Relaxed point defects in NaSe (P63/mmc)

Each is one defect in a periodic cell, named by the atoms that it adds and removes. Nearby atoms may have rearranged, and its site needn't be the most stable one. Unless it was free, the lattice is the bulk crystal's, which may come from another functional.

One interstitial Na atom (Na65Se64, charge +1), relaxed in r2SCAN+rVV10:
129
Lattice="13.8797 -8.0134 0 11.5664 4.0067 -10.6649 11.5664 4.0067 10.6649" pbc="T T T"
Se 23.19 -2.715 -9.234
Se 16.279 1.284 -9.23
Na 20.839 -1.347 -8.002
Na 14.09 2.549 -7.997
Na 11.56 3.994 -8.006
Se 18.543 -2.69 -6.779
Se 23.19 -2.72 -6.772
Se 27.696 -2.711 -6.773
Se 16.282 1.28 -6.774
Se 20.854 1.308 -6.78
Se 11.569 1.4 -6.773
Na 16.204 -3.99 -5.342
Na 20.8 -4.031 -5.297
Na 9.225 -0.011 -5.307
Na 13.911 -0.017 -5.306
Na 18.544 -0.019 -5.321
Na 23.143 0.031 -5.298
Na 16.22 3.988 -5.311
Na 20.809 3.989 -5.347
Na 25.453 -3.989 -4.966
Se 18.506 -5.337 -3.884
Se 11.559 -1.335 -3.903
Se 16.209 -1.323 -3.889
Se 20.831 -1.336 -3.888
Se 25.453 -1.306 -3.866
Se 30.072 -1.328 -3.904
Se 9.243 2.674 -3.879
Se 13.889 2.666 -3.882
Se 18.503 2.664 -3.891
Se 23.131 2.673 -3.885
Na 16.213 -6.656 -2.699
Na 18.507 -2.663 -2.657
Na 13.883 -2.648 -2.695
Na 20.808 1.342 -2.662
Na 18.49 5.339 -2.696
Na 23.124 -2.656 -2.619
Na 27.779 -2.649 -2.637
Na 6.927 1.334 -2.649
Na 11.558 1.31 -2.641
Na 16.197 1.338 -2.642
Na 25.453 1.362 -2.639
Se 13.885 -5.324 -1.466
Se 6.936 -1.343 -1.45
Se 11.561 -1.337 -1.455
Se 30.074 -1.332 -1.456
Se 20.804 6.674 -1.471
Se 18.509 -5.335 -1.436
Se 16.181 -1.324 -1.443
Se 20.816 -1.328 -1.441
Se 25.453 -1.319 -1.423
Se 9.249 2.669 -1.435
Se 13.857 2.682 -1.441
Se 18.49 2.686 -1.444
Se 23.125 2.673 -1.438
Se 27.778 2.685 -1.449
Na 11.574 -3.979 -0.044
Na 16.193 -3.974 -0.034
Na 20.81 -4 0.003
Na 25.418 -3.991 0.019
Na 4.648 -0.017 -0.036
Na 9.236 -0.009 -0.006
Na 13.861 0.033 -0.001
Na 18.491 0.012 -0.005
Na 23.114 0.014 0.008
Na 27.774 0.019 0.002
Na 32.365 -0.024 -0.042
Na 16.145 4 -0.003
Na 20.788 3.998 -0.034
Na 25.476 3.99 -0.031
Se 16.124 -6.714 1.432
Se 9.286 -2.693 1.438
Se 18.491 -2.684 1.438
Se 23.107 -2.657 1.44
Se 27.72 -2.659 1.44
Se 13.879 -2.585 1.436
Se 6.911 1.327 1.438
Se 16.173 1.342 1.439
Se 30.11 1.32 1.44
Se 11.534 1.355 1.436
Se 20.817 1.357 1.44
Se 25.439 1.354 1.442
Se 18.417 5.293 1.433
Se 23.133 5.406 1.431
Na 18.49 -5.354 2.66
Na 13.871 -5.112 2.659
Na 6.992 -1.34 2.66
Na 11.552 -1.303 2.66
Na 16.208 -1.306 2.662
Na 20.797 -1.324 2.662
Na 25.418 -1.321 2.665
Na 30.023 -1.342 2.658
Na 18.484 2.641 2.663
Na 27.785 2.624 2.662
Na 9.224 2.683 2.659
Na 13.855 2.68 2.663
Na 23.132 2.687 2.662
Na 20.606 6.548 2.664
Se 18.491 -2.684 3.882
Se 23.106 -2.662 3.885
Se 27.722 -2.661 3.887
Se 13.882 -2.586 3.893
Se 6.916 1.325 3.883
Se 16.173 1.342 3.885
Se 11.533 1.354 3.883
Se 20.818 1.353 3.885
Se 25.439 1.353 3.887
Se 18.418 5.291 3.891
Na 20.8 -4 5.313
Na 25.419 -3.992 5.309
Na 13.86 0.042 5.324
Na 18.486 0.014 5.328
Na 23.115 0.011 5.314
Na 16.143 4.001 5.327
Na 16.198 -3.972 5.36
Se 16.177 -1.317 6.769
Se 20.809 -1.326 6.763
Se 25.446 -1.319 6.755
Se 9.241 2.67 6.751
Se 13.854 2.688 6.766
Se 18.487 2.691 6.767
Na 23.113 -2.658 7.941
Na 18.5 -2.662 7.977
Na 11.552 1.312 7.957
Na 16.194 1.34 7.971
Na 20.806 1.343 7.979
Se 20.826 -1.337 9.211
Se 13.889 2.661 9.207
Na 11.568 4.005 10.286
Na 18.545 -0.018 10.65
